Relaxed structures from a DFT study of Mn on W's site beside an adatom of H in free-standing monolayer 2H-WS2

They can include metastable forms and reference structures, such as a clean host or a free molecule. Learned potentials proposed many of the starting structures, and made any amorphous part.

A slab (HMnS72W35, charge +2, net moment 2 μB), relaxed in r2SCAN+rVV10:
109
Lattice="19.0199 0 0 -9.5099 16.4717 0 0 0 19" pbc="T T F"
S 0.01 1.846 7.316
S 3.191 1.842 7.307
S 6.358 1.832 7.324
S 9.517 1.831 7.343
S -1.589 4.575 7.341
S 1.593 4.597 7.315
S 4.764 4.586 7.324
S 7.935 4.582 7.337
S -3.174 7.314 7.345
S -0.005 7.324 7.333
S 3.175 7.332 7.333
S 6.348 7.326 7.343
S 9.509 7.324 7.35
S 12.677 7.321 7.348
S -4.764 10.063 7.344
S -1.586 10.066 7.339
S 1.589 10.067 7.344
S -6.347 12.81 7.343
S -3.166 12.803 7.334
S 0.002 12.81 7.344
S -4.731 15.548 7.315
S -7.9 15.553 7.311
S -1.573 15.556 7.333
S 12.687 1.828 7.369
S 15.851 1.782 7.399
S 11.1 4.572 7.351
S 14.26 4.562 7.357
S 4.756 10.07 7.356
S 7.925 10.074 7.367
S 11.085 10.068 7.357
S 3.178 12.816 7.37
S 6.342 12.817 7.4
S 9.469 12.828 7.397
S 4.759 15.549 7.402
S 1.592 15.554 7.358
S 7.991 15.598 7.598
Mn 0.228 0.109 8.779
W 3.198 0.002 8.866
W 6.345 0.001 8.89
W 9.509 0 8.908
W 12.665 0.004 8.94
W 4.769 2.749 8.881
W 11.089 2.743 8.919
W 14.272 2.741 8.938
W -1.58 2.76 8.914
W 1.592 2.764 8.866
W 7.929 2.752 8.899
W 0.009 5.49 8.894
W 3.177 5.498 8.89
W 6.341 5.489 8.899
W 9.515 5.49 8.91
W 12.68 5.496 8.916
W 15.842 5.483 8.911
W -4.755 8.233 8.91
W -1.587 8.239 8.902
W 1.581 8.23 8.901
W 4.758 8.23 8.908
W 7.925 8.236 8.918
W 11.092 8.233 8.916
W -3.176 10.977 8.903
W 0 10.976 8.906
W 3.165 10.978 8.921
W 6.331 10.965 8.939
W 9.512 10.979 8.937
W 12.676 10.984 8.912
W -7.922 13.726 8.916
W -4.747 13.726 8.894
W -1.587 13.73 8.901
W 1.574 13.721 8.921
W 4.746 13.716 8.961
W 7.89 13.679 9.017
W 6.273 16.458 9.019
S 0.016 1.78 10.385
S 3.177 1.833 10.431
S -7.952 15.598 10.39
S 6.341 1.831 10.454
S 9.498 1.832 10.474
S 12.667 1.842 10.496
S 15.859 1.851 10.516
S -1.571 4.587 10.469
S 1.594 4.572 10.452
S 4.755 4.572 10.455
S 7.924 4.576 10.468
S 11.093 4.577 10.478
S 14.262 4.585 10.486
S -3.167 7.319 10.47
S -0.002 7.317 10.463
S 3.168 7.315 10.464
S 6.339 7.309 10.473
S 9.509 7.315 10.479
S 12.682 7.324 10.479
S 4.738 10.042 10.487
S 7.927 10.05 10.496
S -4.756 10.067 10.472
S -1.588 10.065 10.468
S 1.576 10.053 10.473
S 11.106 10.058 10.486
S -6.327 12.822 10.47
S -3.171 12.81 10.463
S -0.016 12.805 10.473
S 3.142 12.794 10.498
S 6.296 12.752 10.539
S 9.534 12.801 10.518
S 4.678 15.541 10.54
S -4.753 15.562 10.451
S -1.592 15.558 10.465
S 1.558 15.551 10.487
S 7.818 15.493 10.69
H 7.029 15.035 11.693

A slab (HMnS72W35, charge +2), relaxed in r2SCAN+rVV10:
109
Lattice="19.0199 0 0 -9.5099 16.4717 0 0 0 19" pbc="T T F"
S 6.339 1.831 7.35
S 9.509 1.832 7.348
S 4.756 4.573 7.35
S 7.925 4.575 7.348
S 11.094 4.575 7.348
S 14.264 4.575 7.349
S -3.17 7.315 7.35
S 0.001 7.318 7.35
S 6.341 7.318 7.348
S 9.51 7.319 7.347
S 12.679 7.319 7.347
S -4.759 10.067 7.35
S -1.586 10.064 7.35
S 11.095 10.064 7.349
S -3.171 12.812 7.35
S 0.013 1.758 7.428
S 3.167 1.827 7.359
S 12.679 1.831 7.355
S 15.853 1.83 7.351
S -1.577 4.566 7.355
S 1.584 4.572 7.352
S 3.171 7.316 7.351
S 1.586 10.064 7.35
S 4.756 10.061 7.352
S 7.927 10.063 7.354
S -6.343 12.821 7.355
S 0 12.812 7.35
S 3.171 12.811 7.357
S 6.334 12.803 7.351
S 9.512 12.813 7.351
S -7.98 15.603 7.428
S -4.758 15.556 7.352
S -1.588 15.559 7.351
S 1.583 15.559 7.352
S 4.746 15.554 7.351
S 7.99 15.593 7.478
W 6.338 0.004 8.916
W 9.507 0.004 8.914
W 12.675 0.001 8.921
W 15.794 0.025 8.924
W -1.574 2.742 8.922
W 4.757 2.746 8.918
W 7.925 2.746 8.913
W 11.092 2.747 8.914
W 1.59 2.756 8.927
W 14.266 2.751 8.919
W 0.003 5.49 8.918
W 3.174 5.485 8.916
W 6.341 5.489 8.913
W 9.51 5.49 8.912
W 12.678 5.49 8.913
W 15.848 5.484 8.915
W -1.585 8.233 8.913
W 1.586 8.233 8.914
W 4.758 8.23 8.914
W 7.925 8.231 8.914
W 11.095 8.233 8.912
W 14.263 8.234 8.912
W -3.172 10.981 8.913
W 0 10.98 8.913
W 3.171 10.977 8.916
W 6.339 10.975 8.921
W 9.516 10.978 8.919
W 12.674 10.982 8.915
W -7.921 13.736 8.922
W -4.753 13.728 8.917
W -1.587 13.727 8.914
W 1.582 13.728 8.916
W 4.757 13.727 8.922
W 7.92 13.664 8.924
W -6.328 16.469 8.927
Mn 0.047 0.026 8.954
S 8.003 15.6 10.295
S 0.018 1.786 10.44
S -7.953 15.592 10.44
S 3.177 1.833 10.489
S 6.344 1.832 10.481
S 9.508 1.833 10.479
S 12.673 1.837 10.481
S 15.846 1.844 10.492
S -1.579 4.575 10.483
S 1.586 4.584 10.487
S 4.759 4.576 10.481
S 7.927 4.575 10.477
S 11.093 4.577 10.477
S 14.261 4.581 10.481
S -3.171 7.318 10.476
S 0 7.322 10.479
S 3.171 7.318 10.478
S 6.342 7.316 10.479
S 9.511 7.317 10.477
S 12.679 7.32 10.477
S -4.757 10.065 10.476
S -1.587 10.064 10.476
S 1.584 10.063 10.478
S 4.753 10.056 10.481
S 7.928 10.056 10.481
S 11.099 10.058 10.481
S -6.337 12.815 10.482
S -3.168 12.809 10.479
S -0.002 12.81 10.478
S 3.165 12.807 10.48
S 6.326 12.796 10.495
S 9.52 12.8 10.491
S -4.746 15.552 10.487
S -1.586 15.558 10.478
S 1.576 15.558 10.481
S 4.736 15.551 10.495
H 8.071 15.64 11.653

A slab (HMnS72W35, charge +2, net moment 2 μB), relaxed in r2SCAN+rVV10:
109
Lattice="19.0199 0 0 -9.5099 16.4717 0 0 0 19" pbc="T T F"
S 0.008 1.844 7.725
S 3.19 1.842 7.71
S 6.358 1.832 7.726
S 9.519 1.831 7.746
S -1.591 4.574 7.746
S 1.594 4.596 7.718
S 4.765 4.586 7.726
S 7.936 4.583 7.739
S -3.175 7.313 7.749
S -0.005 7.324 7.736
S 3.175 7.332 7.735
S 6.349 7.327 7.746
S -4.765 10.063 7.748
S -1.586 10.066 7.742
S 1.59 10.068 7.749
S -6.35 12.809 7.749
S -3.167 12.804 7.738
S 0.003 12.809 7.749
S -4.732 15.548 7.718
S -7.9 15.552 7.719
S -1.573 15.556 7.736
S 12.691 1.827 7.777
S 15.853 1.772 7.816
S 11.102 4.572 7.755
S 14.261 4.557 7.764
S 9.509 7.325 7.753
S 12.676 7.321 7.753
S 4.757 10.073 7.762
S 7.927 10.078 7.775
S 11.082 10.072 7.764
S 3.182 12.818 7.783
S 6.346 12.826 7.823
S 9.461 12.834 7.814
S 4.768 15.547 7.826
S 1.595 15.552 7.764
S 7.988 15.596 8.032
Mn 0.227 0.107 9.184
W 3.199 0.003 9.271
W 6.345 0.001 9.292
W 9.509 0 9.312
W 12.663 0.006 9.349
W 4.77 2.749 9.283
W 11.089 2.743 9.323
W 14.275 2.738 9.349
W -1.582 2.763 9.322
W 1.594 2.765 9.27
W 7.93 2.753 9.301
W 0.009 5.49 9.297
W 3.178 5.499 9.292
W 6.342 5.489 9.3
W 9.515 5.49 9.313
W 12.681 5.496 9.321
W 15.842 5.483 9.316
W -4.755 8.233 9.314
W -1.587 8.239 9.305
W 1.58 8.23 9.303
W 4.759 8.229 9.311
W 7.926 8.237 9.323
W 11.092 8.233 9.321
W -3.176 10.976 9.306
W 0 10.975 9.31
W 3.164 10.977 9.328
W 6.33 10.963 9.348
W 9.512 10.981 9.349
W 12.676 10.984 9.317
W -7.921 13.723 9.325
W -4.748 13.726 9.298
W -1.587 13.73 9.304
W 1.572 13.72 9.328
W 4.745 13.714 9.382
W 7.894 13.681 9.45
W 6.276 16.46 9.452
S 0.014 1.792 10.793
S 3.18 1.835 10.834
S -7.943 15.591 10.799
S 6.342 1.832 10.856
S 9.497 1.832 10.877
S 12.665 1.844 10.904
S 15.862 1.854 10.936
S -1.571 4.591 10.875
S 1.596 4.573 10.854
S 4.756 4.572 10.856
S 7.924 4.576 10.869
S 11.092 4.578 10.882
S 14.262 4.587 10.892
S -3.167 7.32 10.874
S -0.002 7.317 10.866
S 3.168 7.314 10.866
S 6.339 7.308 10.875
S 9.509 7.314 10.883
S 12.682 7.324 10.883
S 4.736 10.038 10.893
S 7.927 10.047 10.904
S -4.755 10.066 10.876
S -1.589 10.064 10.871
S 1.574 10.051 10.877
S 11.107 10.057 10.893
S -6.323 12.819 10.876
S -3.171 12.81 10.866
S -0.019 12.804 10.878
S 3.135 12.791 10.91
S 9.538 12.8 10.937
S -4.751 15.562 10.855
S -1.593 15.559 10.867
S 1.554 15.552 10.893
S 6.287 12.733 10.96
S 4.657 15.541 10.961
S 7.601 15.368 11.265
H 8.766 16.051 11.29

A slab (HMnS72W35, charge +2, net moment 4 μB), relaxed in r2SCAN+rVV10:
109
Lattice="19.0199 0 0 -9.5099 16.4717 0 0 0 19" pbc="T T F"
S -0.003 1.85 7.324
S 3.2 1.843 7.306
S 6.362 1.834 7.33
S -1.598 4.584 7.341
S 1.59 4.596 7.322
S 4.767 4.592 7.334
S 7.933 4.584 7.347
S -0.002 7.324 7.348
S 3.176 7.329 7.346
S -6.317 12.785 7.342
S -3.152 12.795 7.339
S -7.811 15.509 7.266
S -4.689 15.543 7.312
S -1.558 15.55 7.342
S 9.516 1.835 7.356
S 12.669 1.826 7.383
S 15.819 1.803 7.413
S 11.09 4.577 7.362
S 14.249 4.572 7.369
S -3.179 7.315 7.355
S 6.342 7.33 7.356
S 9.506 7.331 7.362
S 12.674 7.322 7.358
S -4.755 10.058 7.353
S -1.579 10.058 7.35
S 1.588 10.066 7.36
S 4.755 10.074 7.376
S 7.922 10.079 7.383
S 11.078 10.071 7.365
S 0.01 12.807 7.359
S 3.177 12.813 7.392
S 6.33 12.822 7.428
S 9.467 12.847 7.405
S 1.586 15.552 7.374
S 4.743 15.555 7.423
S 8.005 15.627 7.697
Mn 0.377 0.102 8.745
W 6.369 0 8.896
W 9.505 0.005 8.923
W 11.085 2.75 8.933
W 1.6 2.761 8.865
W 4.769 2.753 8.885
W 7.923 2.751 8.909
W 17.392 2.779 8.915
W 0.002 5.487 8.902
W 3.171 5.491 8.899
W 6.347 5.493 8.91
W 9.506 5.499 8.922
W 12.667 5.498 8.927
W 15.846 5.487 8.922
W -1.591 8.23 8.915
W 1.588 8.229 8.915
W 4.753 8.233 8.924
W 7.918 8.236 8.932
W 11.097 8.238 8.926
W 14.261 8.236 8.92
W -3.162 10.972 8.913
W -0.002 10.977 8.921
W 3.158 10.971 8.94
W 9.51 10.998 8.946
W 12.677 10.97 8.918
W -7.883 13.71 8.903
W -4.73 13.726 8.895
W -1.583 13.72 8.912
W 1.577 13.721 8.94
W -6.279 16.456 8.855
W 12.646 0.002 8.961
W 15.74 0.009 9.05
W 14.243 2.755 8.952
W 6.335 10.966 8.959
W 4.735 13.725 8.987
W 7.872 13.681 9.038
S -0.002 1.745 10.357
S 3.18 1.824 10.427
S -7.894 15.571 10.387
S 6.338 1.832 10.462
S 9.492 1.837 10.487
S 12.648 1.845 10.515
S 15.829 1.882 10.533
S -1.574 4.585 10.483
S 1.588 4.558 10.456
S 4.756 4.571 10.462
S 7.922 4.577 10.48
S 11.082 4.585 10.492
S 14.251 4.599 10.497
S -3.172 7.32 10.483
S -0.001 7.311 10.472
S 3.167 7.306 10.478
S 6.335 7.31 10.487
S 9.509 7.323 10.49
S 12.678 7.327 10.491
S 1.571 10.048 10.49
S 4.737 10.041 10.505
S -4.75 10.065 10.481
S -1.586 10.057 10.481
S 7.933 10.053 10.509
S 11.101 10.064 10.494
S -6.307 12.809 10.468
S -3.165 12.805 10.473
S -0.015 12.803 10.489
S 3.136 12.789 10.52
S 9.544 12.822 10.519
S -4.727 15.559 10.454
S -1.586 15.553 10.478
S 1.545 15.552 10.507
S 6.287 12.752 10.561
S 4.653 15.547 10.573
S 7.803 15.514 10.694
H 7.063 15.063 11.734

A slab (HMnS72W35, charge +2, net moment 4 μB), relaxed in r2SCAN+rVV10:
109
Lattice="19.0199 0 0 -9.5099 16.4717 0 0 0 19" pbc="T T F"
S 3.198 1.849 7.733
S 0.016 1.949 7.697
S 1.607 4.638 7.739
S 6.363 1.831 7.761
S 9.523 1.827 7.784
S 12.695 1.82 7.816
S 15.863 1.763 7.847
S -1.596 4.604 7.772
S 4.772 4.592 7.757
S 7.94 4.578 7.774
S 11.105 4.565 7.792
S 14.264 4.553 7.798
S -3.177 7.323 7.783
S -0.005 7.343 7.767
S 3.178 7.347 7.768
S 6.35 7.324 7.783
S 9.511 7.316 7.792
S 12.679 7.314 7.788
S -4.765 10.06 7.785
S -1.589 10.074 7.779
S 1.587 10.077 7.788
S 4.752 10.07 7.803
S 7.919 10.062 7.815
S 11.083 10.056 7.803
S -6.342 12.795 7.773
S -3.169 12.807 7.777
S 0.002 12.812 7.789
S 3.179 12.818 7.829
S -7.912 15.543 7.757
S -4.735 15.55 7.75
S -1.573 15.556 7.773
S 1.596 15.551 7.806
S 6.336 12.809 7.867
S 9.463 12.804 7.856
S 4.771 15.54 7.874
S 8.029 15.589 8.151
Mn 0.275 0.277 9.17
W 3.192 0.007 9.294
W 6.342 0 9.326
W -1.578 2.788 9.336
W 1.606 2.805 9.284
W 4.771 2.754 9.312
W 7.933 2.75 9.337
W 0.013 5.51 9.324
W 3.186 5.515 9.322
W 6.346 5.486 9.336
W 15.84 5.492 9.349
W -1.588 8.246 9.341
W 1.581 8.239 9.34
W 4.758 8.228 9.35
W -3.178 10.978 9.344
W -0.004 10.98 9.35
W -4.758 13.729 9.332
W -1.59 13.732 9.343
W 9.508 -0.002 9.351
W 12.664 0.003 9.392
W 11.094 2.738 9.361
W 14.284 2.733 9.382
W 9.518 5.482 9.35
W 12.684 5.49 9.357
W 7.926 8.226 9.362
W 11.096 8.221 9.359
W 14.264 8.231 9.351
W 6.324 10.948 9.393
W 3.161 10.976 9.371
W 9.508 10.959 9.389
W 12.676 10.979 9.354
W 1.569 13.72 9.371
W 4.745 13.708 9.43
W 11.103 13.67 9.35
W 7.878 13.629 9.506
W 6.282 16.447 9.495
S 0.031 1.857 10.819
S -7.991 15.592 10.794
S 3.174 1.844 10.855
S 6.339 1.833 10.888
S 9.499 1.83 10.915
S 12.673 1.843 10.942
S -1.569 4.606 10.899
S 1.604 4.598 10.881
S 4.758 4.573 10.888
S 7.926 4.571 10.907
S 11.097 4.572 10.919
S 14.268 4.581 10.926
S -3.167 7.325 10.911
S -0.002 7.326 10.9
S 3.167 7.32 10.904
S 6.338 7.301 10.914
S 9.513 7.304 10.921
S 12.686 7.315 10.921
S 4.73 10.029 10.936
S 7.922 10.028 10.947
S 11.11 10.041 10.93
S -4.755 10.064 10.913
S -1.593 10.069 10.91
S 1.569 10.054 10.918
S -6.323 12.815 10.916
S -3.178 12.815 10.901
S -0.024 12.806 10.919
S -4.766 15.569 10.884
S -1.599 15.561 10.905
S 1.552 15.553 10.934
S 15.882 1.854 10.962
S 6.271 12.708 11.018
S 3.128 12.788 10.954
S 9.548 12.768 10.975
S 4.661 15.54 11.004
H 8.79 16.002 11.243
S 7.611 15.344 11.303

A slab (HMnS72W35, net moment 2 μB), relaxed in r2SCAN+rVV10:
109
Lattice="19.0199 0 0 -9.5099 16.4717 0 0 0 19" pbc="T T F"
S 6.302 12.777 7.342
S 9.512 12.802 7.35
S 7.865 15.5 7.324
S 6.344 1.837 7.393
S 9.517 1.831 7.384
S 12.694 1.833 7.388
S 15.889 1.843 7.418
S 3.173 1.865 7.419
S -1.568 4.559 7.426
S 1.588 4.56 7.424
S 4.759 4.581 7.398
S 7.931 4.574 7.383
S 11.105 4.571 7.383
S 14.279 4.568 7.398
S -3.163 7.312 7.388
S 0.002 7.308 7.398
S 3.167 7.315 7.383
S 6.342 7.314 7.374
S 9.516 7.313 7.371
S 12.688 7.312 7.377
S -4.75 10.062 7.371
S -1.586 10.062 7.377
S 1.577 10.059 7.375
S 4.742 10.052 7.364
S 7.922 10.053 7.357
S 11.101 10.058 7.361
S -6.325 12.806 7.355
S -3.17 12.816 7.374
S -0.007 12.812 7.374
S 3.153 12.804 7.365
S -7.933 15.56 7.371
S -4.764 15.572 7.382
S -1.589 15.562 7.38
S 1.581 15.559 7.378
S 4.743 15.554 7.374
S 0.02 1.711 7.638
Mn 9.435 16.17 8.82
W 6.339 -0.001 8.949
W 9.51 -0.001 8.944
W 7.936 2.747 8.949
W 11.103 2.743 8.948
W 6.351 5.496 8.948
W 9.517 5.49 8.941
W 12.686 5.489 8.949
W -4.754 8.236 8.941
W -1.584 8.24 8.95
W 1.587 8.239 8.948
W 4.756 8.235 8.937
W 7.929 8.234 8.93
W 11.1 8.234 8.932
W -6.34 10.982 8.927
W -3.171 10.983 8.936
W -0.004 10.982 8.938
W 3.164 10.977 8.931
W 6.332 10.965 8.921
W 9.508 10.974 8.915
W -7.904 13.72 8.909
W -4.761 13.728 8.934
W -1.588 13.729 8.939
W 1.579 13.724 8.936
W 4.743 13.709 8.924
W 7.879 13.691 8.896
W 3.167 16.468 8.943
W 6.327 16.457 8.94
W 3.189 0.046 8.957
W 14.274 2.739 8.964
W -1.586 2.774 9.026
W 1.653 2.786 9.041
W 4.773 2.757 8.969
W -3.168 5.495 8.965
W 0.008 5.497 8.983
W 3.179 5.506 8.965
S 7.935 15.523 10.43
S -7.996 15.586 10.418
S 6.363 1.829 10.518
S 9.518 1.827 10.509
S 12.679 1.822 10.514
S 15.845 1.802 10.534
S 4.778 4.595 10.525
S 7.938 4.58 10.509
S 11.099 4.576 10.508
S 14.261 4.576 10.522
S -3.175 7.337 10.514
S 0.002 7.344 10.522
S 3.18 7.342 10.514
S 6.349 7.331 10.501
S 9.515 7.325 10.497
S 12.679 7.326 10.503
S -4.76 10.073 10.496
S -1.589 10.075 10.504
S 1.583 10.074 10.502
S 4.753 10.065 10.494
S 7.927 10.067 10.485
S 11.091 10.07 10.486
S -6.347 12.814 10.492
S -3.175 12.814 10.498
S -0.004 12.812 10.5
S 3.163 12.804 10.495
S 6.325 12.79 10.486
S 9.503 12.815 10.459
S 1.583 15.55 10.504
S 4.748 15.534 10.497
S -4.762 15.551 10.51
S -1.586 15.554 10.508
S 3.228 1.831 10.559
S -1.597 4.62 10.553
S 1.618 4.634 10.563
S 0.03 1.919 10.688
H 0.005 2.849 11.676

A slab (HMnS72W35, net moment 2 μB), relaxed in r2SCAN+rVV10:
109
Lattice="19.0199 0 0 -9.5099 16.4717 0 0 0 19" pbc="T T F"
S 6.301 12.776 7.745
S 7.868 15.502 7.736
S 6.34 1.838 7.804
S 9.517 1.832 7.791
S 12.699 1.834 7.798
S 15.902 1.847 7.839
S 3.164 1.872 7.842
S 4.757 4.58 7.811
S 7.931 4.573 7.79
S 11.108 4.57 7.791
S 14.283 4.564 7.812
S -3.161 7.309 7.801
S 0.001 7.302 7.819
S 3.163 7.313 7.795
S 6.34 7.313 7.781
S 9.517 7.312 7.777
S 12.69 7.31 7.784
S -4.751 10.061 7.779
S -1.587 10.06 7.787
S 1.574 10.057 7.784
S 4.74 10.051 7.769
S 7.922 10.052 7.761
S 11.101 10.057 7.766
S -6.329 12.81 7.763
S -3.174 12.817 7.782
S -0.009 12.811 7.781
S 3.151 12.804 7.77
S 9.512 12.801 7.755
S -7.939 15.568 7.788
S -4.769 15.578 7.793
S -1.592 15.564 7.788
S 1.58 15.559 7.784
S 4.742 15.556 7.781
S -1.561 4.551 7.857
S 1.583 4.556 7.851
S 0.023 1.714 8.077
Mn 9.426 16.176 9.226
W 9.518 5.489 9.348
W -4.755 8.237 9.349
W 4.756 8.235 9.344
W 7.929 8.233 9.335
W 11.1 8.233 9.337
W -6.342 10.983 9.333
W -3.172 10.984 9.344
W -0.005 10.982 9.347
W 3.163 10.977 9.337
W 6.331 10.964 9.324
W 9.507 10.972 9.319
W -7.911 13.72 9.318
W -4.764 13.731 9.343
W -1.589 13.73 9.346
W 1.578 13.724 9.341
W 4.741 13.708 9.329
W 7.878 13.686 9.302
W 3.189 0.05 9.372
W 6.338 0 9.359
W 9.509 -0.001 9.351
W 7.937 2.747 9.357
W 11.104 2.742 9.356
W 14.277 2.736 9.379
W 4.773 2.758 9.385
W -3.168 5.495 9.382
W 0.01 5.496 9.411
W 3.179 5.509 9.38
W 6.352 5.496 9.357
W 12.687 5.488 9.358
W -1.586 8.241 9.364
W 1.587 8.241 9.362
W 3.165 16.468 9.351
W 6.325 16.454 9.351
W -1.584 2.769 9.464
W 1.656 2.788 9.48
S 7.92 15.512 10.841
S -7.985 15.582 10.84
S 6.367 1.829 10.929
S 9.519 1.827 10.917
S 12.678 1.819 10.925
S 4.782 4.598 10.937
S 7.939 4.58 10.917
S 11.098 4.575 10.916
S 14.258 4.575 10.936
S -3.178 7.34 10.927
S 3.184 7.348 10.926
S 6.351 7.332 10.908
S 9.515 7.325 10.902
S 12.678 7.326 10.911
S 0.002 7.351 10.941
S -4.762 10.074 10.903
S -1.591 10.079 10.915
S 1.584 10.077 10.912
S 4.753 10.066 10.899
S 7.926 10.066 10.889
S 11.09 10.069 10.891
S -6.35 12.814 10.899
S -3.178 12.815 10.905
S -0.005 12.813 10.907
S 3.162 12.804 10.9
S 6.322 12.786 10.89
S 9.5 12.81 10.866
S 1.581 15.549 10.911
S 4.743 15.53 10.905
S -4.76 15.551 10.922
S -1.585 15.554 10.915
S 3.235 1.832 10.982
S 15.844 1.797 10.956
S -1.606 4.633 10.983
S 1.63 4.654 10.994
H 0.04 0.797 11.245
S 0.037 2.151 11.264

A slab (HMnS72W35, net moment 4 μB), relaxed in r2SCAN+rVV10:
109
Lattice="19.0199 0 0 -9.5099 16.4717 0 0 0 19" pbc="T T F"
S -6.297 12.776 7.333
S 6.303 12.778 7.328
S 9.513 12.792 7.326
S -7.844 15.509 7.302
S 7.856 15.518 7.316
S 4.716 15.551 7.347
S 6.341 1.838 7.387
S 9.51 1.834 7.378
S 12.681 1.84 7.384
S 3.163 1.868 7.411
S 15.868 1.859 7.418
S -1.577 4.579 7.432
S 1.58 4.561 7.437
S 4.752 4.583 7.4
S 7.924 4.576 7.38
S 11.098 4.577 7.381
S 14.271 4.583 7.399
S -3.162 7.317 7.392
S 0.002 7.309 7.408
S 3.164 7.315 7.388
S 6.336 7.315 7.374
S 9.511 7.314 7.367
S 12.686 7.315 7.375
S -4.739 10.052 7.365
S -1.578 10.057 7.377
S 1.58 10.057 7.376
S 4.742 10.052 7.362
S 7.919 10.052 7.35
S 11.104 10.051 7.351
S -3.154 12.805 7.365
S 0 12.807 7.37
S 3.154 12.802 7.361
S -4.732 15.562 7.364
S -1.58 15.559 7.372
S 1.576 15.559 7.371
S -0.01 1.707 7.695
Mn 9.554 16.057 8.756
W 3.217 0.034 8.929
W 9.509 0 8.939
W 15.779 0 8.914
W 7.93 2.749 8.944
W 11.092 2.747 8.943
W 6.346 5.496 8.948
W 9.51 5.492 8.939
W 12.677 5.496 8.949
W -4.755 8.238 8.941
W 4.756 8.238 8.939
W 7.926 8.236 8.926
W 11.096 8.235 8.927
W -6.33 10.969 8.916
W -3.163 10.979 8.933
W 0.001 10.982 8.939
W 3.167 10.978 8.93
W 6.332 10.971 8.914
W 9.511 10.974 8.9
W -7.878 13.692 8.877
W -4.746 13.716 8.918
W -1.579 13.727 8.933
W 1.581 13.725 8.931
W 4.747 13.716 8.913
W 7.884 13.696 8.872
W -3.16 16.467 8.94
W 3.16 16.469 8.935
W -1.625 2.818 9.043
W 1.649 2.785 9.049
W 4.767 2.753 8.965
W 14.257 2.752 8.962
W -3.177 5.507 8.974
W 0.002 5.501 8.996
W 3.175 5.509 8.971
W -1.584 8.243 8.956
W 1.589 8.242 8.955
S 9.511 12.82 10.436
S -7.952 15.553 10.393
S 7.955 15.575 10.372
S 3.225 1.815 10.549
S 6.36 1.825 10.511
S 9.511 1.829 10.505
S 12.664 1.825 10.509
S 15.813 1.807 10.529
S 4.775 4.59 10.524
S 7.932 4.58 10.507
S 11.089 4.578 10.506
S 14.246 4.586 10.525
S -3.18 7.347 10.521
S 3.183 7.345 10.52
S 6.349 7.332 10.501
S 9.51 7.328 10.494
S 12.672 7.331 10.503
S 0.004 7.351 10.531
S -4.756 10.072 10.495
S -1.584 10.079 10.508
S 1.589 10.079 10.506
S 4.759 10.072 10.492
S 7.93 10.073 10.476
S 11.091 10.072 10.477
S -6.333 12.801 10.476
S -3.168 12.811 10.491
S 0.002 12.813 10.499
S 3.171 12.809 10.487
S 6.338 12.805 10.472
S -4.748 15.541 10.493
S 4.739 15.533 10.494
S -1.581 15.552 10.503
S 1.581 15.552 10.499
S -1.611 4.647 10.577
S 1.617 4.633 10.571
S 0.006 1.92 10.677
H 0.007 2.811 11.698

A slab (HMnS72W35, net moment 4 μB), relaxed in r2SCAN+rVV10:
109
Lattice="19.0199 0 0 -9.5099 16.4717 0 0 0 19" pbc="T T F"
S 6.305 12.778 7.747
S 9.514 12.789 7.745
S -7.849 15.51 7.727
S 7.862 15.521 7.743
S 6.336 1.838 7.812
S 9.51 1.833 7.8
S 12.686 1.841 7.808
S 3.15 1.871 7.848
S 4.748 4.579 7.825
S 7.923 4.574 7.8
S 11.099 4.574 7.801
S 14.274 4.579 7.824
S -3.16 7.316 7.815
S 0.002 7.303 7.837
S 3.161 7.313 7.81
S 6.335 7.312 7.792
S 9.511 7.311 7.785
S 12.687 7.312 7.795
S 7.918 10.049 7.768
S 11.104 10.049 7.77
S -4.74 10.052 7.785
S -1.578 10.057 7.798
S 1.579 10.056 7.796
S 4.741 10.051 7.78
S -6.3 12.778 7.755
S -3.156 12.808 7.786
S -0.001 12.808 7.79
S 3.155 12.804 7.78
S -4.739 15.566 7.79
S -1.583 15.56 7.794
S 1.577 15.56 7.792
S 4.72 15.554 7.77
S 15.88 1.862 7.855
S -1.571 4.572 7.871
S 1.573 4.553 7.873
S -0.01 1.7 8.148
Mn 9.556 16.062 9.172
W 15.779 -0.001 9.342
W 7.925 8.233 9.344
W 11.095 8.232 9.346
W -6.331 10.969 9.336
W 3.167 10.978 9.348
W 6.332 10.97 9.331
W 9.511 10.97 9.319
W -7.884 13.688 9.3
W -4.748 13.718 9.341
W 4.749 13.716 9.333
W 7.888 13.691 9.293
W 3.213 0.035 9.36
W 9.508 0 9.36
W 7.93 2.748 9.366
W 11.092 2.746 9.365
W 4.765 2.752 9.393
W 14.261 2.751 9.391
W -3.178 5.508 9.4
W 0.003 5.5 9.433
W 3.174 5.51 9.397
W 6.345 5.494 9.368
W 9.51 5.491 9.358
W 12.677 5.494 9.37
W -4.756 8.238 9.361
W -1.584 8.245 9.38
W 1.589 8.243 9.378
W 4.755 8.237 9.357
W -3.165 10.98 9.353
W 0.001 10.983 9.359
W -1.58 13.727 9.354
W 1.581 13.726 9.35
W -3.162 16.467 9.363
W 3.161 16.469 9.357
W -1.621 2.818 9.494
W 1.645 2.785 9.5
S -7.947 15.547 10.825
S 7.944 15.564 10.801
S 6.362 1.825 10.935
S 9.511 1.828 10.927
S 12.664 1.824 10.933
S 4.776 4.592 10.948
S 7.932 4.579 10.927
S 11.088 4.578 10.927
S 3.184 7.349 10.942
S 6.349 7.332 10.919
S 9.509 7.327 10.912
S 12.671 7.331 10.922
S -3.183 7.351 10.943
S -4.757 10.072 10.914
S -1.585 10.082 10.928
S 1.589 10.082 10.926
S 4.759 10.072 10.91
S 7.929 10.07 10.893
S 11.09 10.069 10.896
S -6.335 12.799 10.897
S -3.169 12.811 10.911
S 0.002 12.814 10.918
S 3.171 12.809 10.906
S 6.338 12.802 10.891
S 9.51 12.812 10.858
S -4.747 15.54 10.919
S 4.736 15.53 10.917
S -1.581 15.551 10.924
S 1.58 15.551 10.92
S 3.228 1.814 10.984
S 15.814 1.803 10.964
S 14.245 4.587 10.951
S -1.62 4.664 11.015
S 1.626 4.65 11.011
S 0.004 7.358 10.958
H -0.038 0.801 11.198
S 0.009 2.153 11.273
